Relaxed crystal structures

UNiSb2 (P4/nmm), relaxed in r2SCAN:
{"group": "P4/nmm", "origin": 2, "cell": {"a": 4.384, "c": 9.305}, "sites": [["U", "2c", 0.25, 0.25, 0.2348], ["Ni", "2a", 0.75, 0.25, 0], ["Sb", "2b", 0.75, 0.25, 0.5], ["Sb", "2c", 0.25, 0.25, 0.8556]]}

BaZnSb2 (I4/mmm), relaxed in r2SCAN:
{"group": "I4/mmm", "cell": {"a": 4.465, "c": 24.352}, "sites": [["Ba", "4e", 0, 0, 0.1155], ["Zn", "4d", 0, 0.5, 0.25], ["Sb", "4c", 0, 0.5, 0], ["Sb", "4e", 0, 0, 0.3161]]}

RbMnSb2 (I4/mmm), relaxed in r2SCAN:
{"group": "I4/mmm", "cell": {"a": 4.3, "c": 28.607}, "sites": [["Rb", "4e", 0, 0, 0.1158], ["Mn", "4d", 0, 0.5, 0.25], ["Sb", "4c", 0, 0.5, 0], ["Sb", "4e", 0, 0, 0.3096]]}

CsMnSb2 (I4/mmm), relaxed in r2SCAN:
{"group": "I4/mmm", "cell": {"a": 4.316, "c": 30.256}, "sites": [["Cs", "4e", 0, 0, 0.1158], ["Mn", "4d", 0, 0.5, 0.25], ["Sb", "4c", 0, 0.5, 0], ["Sb", "4e", 0, 0, 0.306]]}

RbZnSb2 (I4/mmm), relaxed in r2SCAN:
{"group": "I4/mmm", "cell": {"a": 4.259, "c": 28.676}, "sites": [["Rb", "4e", 0, 0, 0.114], ["Zn", "4d", 0, 0.5, 0.25], ["Sb", "4c", 0, 0.5, 0], ["Sb", "4e", 0, 0, 0.3091]]}

RbMnSb2 (P4/nmm), relaxed in r2SCAN:
{"group": "P4/nmm", "origin": 2, "cell": {"a": 4.3, "c": 14.305}, "sites": [["Rb", "2c", 0.25, 0.25, 0.2683], ["Mn", "2a", 0.75, 0.25, 0], ["Sb", "2b", 0.75, 0.25, 0.5], ["Sb", "2c", 0.25, 0.25, 0.8808]]}

BaAgSb2 (P4/nmm), relaxed in r2SCAN:
{"group": "P4/nmm", "origin": 2, "cell": {"a": 4.472, "c": 12.463}, "sites": [["Ba", "2c", 0.25, 0.25, 0.2628], ["Ag", "2a", 0.75, 0.25, 0], ["Sb", "2b", 0.75, 0.25, 0.5], ["Sb", "2c", 0.25, 0.25, 0.8626]]}

BaAgSb2 (I4/mmm), relaxed in r2SCAN:
{"group": "I4/mmm", "cell": {"a": 4.456, "c": 25.079}, "sites": [["Ba", "4e", 0, 0, 0.1177], ["Ag", "4d", 0, 0.5, 0.25], ["Sb", "4c", 0, 0.5, 0], ["Sb", "4e", 0, 0, 0.3188]]}

BaCuSb2 (P4/nmm), relaxed in r2SCAN:
{"group": "P4/nmm", "origin": 2, "cell": {"a": 4.486, "c": 11.579}, "sites": [["Ba", "2c", 0.25, 0.25, 0.248], ["Cu", "2a", 0.75, 0.25, 0], ["Sb", "2b", 0.75, 0.25, 0.5], ["Sb", "2c", 0.25, 0.25, 0.8845]]}

LiLaSb2 (P4/nmm), relaxed in r2SCAN:
{"group": "P4/nmm", "origin": 2, "cell": {"a": 4.363, "c": 11.316}, "sites": [["La", "2c", 0.25, 0.25, 0.2634], ["Li", "2a", 0.75, 0.25, 0], ["Sb", "2b", 0.75, 0.25, 0.5], ["Sb", "2c", 0.25, 0.25, 0.8423]]}

LiAcSb2 (P4/nmm), relaxed in r2SCAN:
{"group": "P4/nmm", "origin": 2, "cell": {"a": 4.447, "c": 11.687}, "sites": [["Ac", "2c", 0.25, 0.25, 0.2619], ["Li", "2a", 0.75, 0.25, 0], ["Sb", "2b", 0.75, 0.25, 0.5], ["Sb", "2c", 0.25, 0.25, 0.8501]]}

SrCuSb2 (P4/nmm), relaxed in r2SCAN:
{"group": "P4/nmm", "origin": 2, "cell": {"a": 4.416, "c": 10.84}, "sites": [["Sr", "2c", 0.25, 0.25, 0.2471], ["Cu", "2a", 0.75, 0.25, 0], ["Sb", "2b", 0.75, 0.25, 0.5], ["Sb", "2c", 0.25, 0.25, 0.8708]]}

SrCuSb2 (P4/nmm), relaxed in PBE:
{"group": "P4/nmm", "origin": 2, "cell": {"a": 4.456, "c": 10.74}, "sites": [["Sr", "2c", 0.25, 0.25, 0.2456], ["Cu", "2a", 0.75, 0.25, 0], ["Sb", "2b", 0.75, 0.25, 0.5], ["Sb", "2c", 0.25, 0.25, 0.8673]]}
